Relaxed point defects in LiBC (P4/mbm)

Each is one defect in a periodic cell, named by the atoms that it adds and removes. Nearby atoms may have rearranged, and its site needn't be the most stable one. Unless it was free, the lattice is the bulk crystal's, which may come from another functional.

One interstitial H atom (B8C8HLi8), relaxed in r2SCAN with the lattice free:
25
Lattice="-0.0545 10.7468 -0.1909 -1.2227 -16.0609 -3.9691 -4.9282 -16.161 -1.5461" pbc="T T T"
Li -5.08 -26.835 -4.687
Li -4.988 -21.667 -4.704
Li -2.741 -13.354 -4.116
Li -2.616 -8.003 -4.017
H -1.161 -3.704 -3.644
B -4.815 -19.594 -3.404
C -4.766 -18.011 -3.357
B -4.891 -14.218 -3.425
C -4.779 -12.616 -3.425
C -3.893 -9.921 -3.178
B -3.778 -11.519 -3.08
C -3.912 -15.308 -3.002
B -3.786 -16.904 -2.937
B -2.405 -9.97 -2.579
B -2.503 -4.659 -2.637
C -1.382 -3.528 -2.551
C -2.286 -11.567 -2.509
C -2.352 -6.217 -2.54
B -1.309 -1.879 -2.368
C -1.408 -8.879 -2.232
B -1.311 -7.285 -2.206
Li -3.488 -2.57 -1.819
Li -3.587 -8.151 -1.638
Li -1.141 -0.004 -0.924
Li -1.064 5.304 -0.92
